Relaxed crystal structures

Li3Sc(BO3)2 (P21/c), relaxed in r2SCAN:
{"group": "P2_1/c", "cell": {"a": 4.764, "b": 5.928, "c": 9.383, "beta": 119.84}, "sites": [["Li", "2a", 0, 0, 0], ["Li", "4e", 0.3128, 0.2509, 0.2965], ["Sc", "2c", 0, 0, 0.5], ["B", "4e", 0.3908, 0.6931, 0.3757], ["O", "4e", 0.1224, 0.7357, 0.3898], ["O", "4e", 0.3072, 0.2477, 0.4966], ["O", "4e", 0.3709, 0.5832, 0.2412]]}

Li3Sc(BO3)2 (P21/c), relaxed in SCAN:
{"group": "P2_1/c", "cell": {"a": 4.757, "b": 5.918, "c": 9.362, "beta": 119.86}, "sites": [["Li", "2a", 0, 0, 0], ["Li", "4e", 0.3127, 0.2504, 0.2962], ["Sc", "2c", 0, 0, 0.5], ["B", "4e", 0.3917, 0.6927, 0.3759], ["O", "4e", 0.124, 0.7361, 0.3902], ["O", "4e", 0.3058, 0.2485, 0.4965], ["O", "4e", 0.3713, 0.5821, 0.2414]]}

KLi2BO3 (Pnma), relaxed in r2SCAN:
{"group": "Pnma", "cell": {"a": 7.924, "b": 6.382, "c": 6.433}, "sites": [["K", "4c", 0.0061, 0.25, 0.1042], ["Li", "8d", 0.1402, 0.0398, 0.5344], ["B", "4c", 0.3454, 0.25, 0.8292], ["O", "4c", 0.4621, 0.25, 0.9924], ["O", "8d", 0.2111, 0.5597, 0.2571]]}

KLi2BO3 (Pmmn), relaxed in r2SCAN:
{"group": "Pmmn", "origin": 2, "cell": {"a": 3.407, "b": 8.076, "c": 5.971}, "sites": [["K", "2b", 0.25, 0.75, 0.5164], ["Li", "4e", 0.25, 0.4846, 0.1423], ["B", "2a", 0.25, 0.25, 0.9267], ["O", "2a", 0.25, 0.25, 0.1569], ["O", "4e", 0.25, 0.4011, 0.8137]]}

Li6Zn3(BO3)4 (P-1), relaxed in r2SCAN:
{"group": "P-1", "cell": {"a": 4.943, "b": 9.447, "c": 11.918, "alpha": 105.54, "beta": 101.79, "gamma": 104.2}, "sites": [["Li", "2i", 0.1135, 0.1501, 0.413], ["Li", "2i", 0.2087, 0.6268, 0.1775], ["Li", "2i", 0.2317, 0.9193, 0.2211], ["Li", "2i", 0.2612, 0.0968, 0.0648], ["Li", "2i", 0.2872, 0.3852, 0.5443], ["Li", "2i", 0.3742, 0.5342, 0.8166], ["Zn", "2i", 0.1579, 0.7326, 0.946], ["Zn", "2i", 0.2538, 0.1793, 0.6894], ["Zn", "2i", 0.3563, 0.7229, 0.6529], ["B", "2i", 0.1867, 0.4095, 0.3016], ["B", "2i", 0.2242, 0.9471, 0.8154], ["B", "2i", 0.2834, 0.7907, 0.4291], ["B", "2i", 0.2888, 0.3067, 0.9351], ["O", "2i", 0.0056, 0.7175, 0.0794], ["O", "2i", 0.0105, 0.7928, 0.4406], ["O", "2i", 0.0218, 0.444, 0.2108], ["O", "2i", 0.0666, 0.3461, 0.3785], ["O", "2i", 0.0726, 0.0065, 0.7384], ["O", "2i", 0.121, 0.9185, 0.9087], ["O", "2i", 0.3629, 0.8161, 0.3305], ["O", "2i", 0.4089, 0.3507, 0.8501], ["O", "2i", 0.4493, 0.2825, 0.0329], ["O", "2i", 0.4725, 0.7591, 0.514], ["O", "2i", 0.4746, 0.9162, 0.7972], ["O", "2i", 0.4839, 0.4391, 0.317]]}

LiGeBO4 (I-4), relaxed in r2SCAN:
{"group": "I-4", "cell": {"a": 4.496, "c": 6.909}, "sites": [["Li", "2a", 0, 0, 0], ["Ge", "2b", 0, 0, 0.5], ["B", "2c", 0, 0.5, 0.25], ["O", "8g", 0.1706, 0.287, 0.3679]]}

Li6Be3(BO3)4 (P-1), relaxed in r2SCAN:
{"group": "P-1", "cell": {"a": 4.647, "b": 8.99, "c": 11.304, "alpha": 105.11, "beta": 101.41, "gamma": 103.43}, "sites": [["Li", "2i", 0.1098, 0.122, 0.4206], ["Li", "2i", 0.2073, 0.6187, 0.1651], ["Li", "2i", 0.2293, 0.9171, 0.2175], ["Li", "2i", 0.2618, 0.1012, 0.0655], ["Li", "2i", 0.2917, 0.3803, 0.5426], ["Li", "2i", 0.3669, 0.5457, 0.811], ["Be", "2i", 0.1565, 0.7344, 0.9394], ["Be", "2i", 0.2699, 0.1881, 0.7044], ["Be", "2i", 0.3542, 0.7267, 0.6462], ["B", "2i", 0.1781, 0.3872, 0.2996], ["B", "2i", 0.2462, 0.9404, 0.8097], ["B", "2i", 0.2753, 0.7937, 0.4224], ["B", "2i", 0.2859, 0.3016, 0.9369], ["O", "2i", 0.0146, 0.7229, 0.0571], ["O", "2i", 0.0186, 0.3297, 0.3765], ["O", "2i", 0.0218, 0.1978, 0.584], ["O", "2i", 0.034, 0.4185, 0.1939], ["O", "2i", 0.1179, 0.0299, 0.7441], ["O", "2i", 0.1428, 0.9042, 0.9083], ["O", "2i", 0.3627, 0.3448, 0.836], ["O", "2i", 0.4001, 0.8096, 0.3244], ["O", "2i", 0.4462, 0.7668, 0.5241], ["O", "2i", 0.4864, 0.8899, 0.7768], ["O", "2i", 0.4944, 0.4156, 0.3299], ["O", "2i", 0.495, 0.279, 0.0288]]}

NaLi2BO3 (Pmmn), relaxed in r2SCAN:
{"group": "Pmmn", "origin": 2, "cell": {"a": 3.21, "b": 8.317, "c": 5.245}, "sites": [["Na", "2b", 0.25, 0.75, 0.503], ["Li", "4e", 0.25, 0.4788, 0.1752], ["B", "2a", 0.25, 0.25, 0.9278], ["O", "2a", 0.25, 0.25, 0.1897], ["O", "4e", 0.25, 0.3952, 0.7962]]}
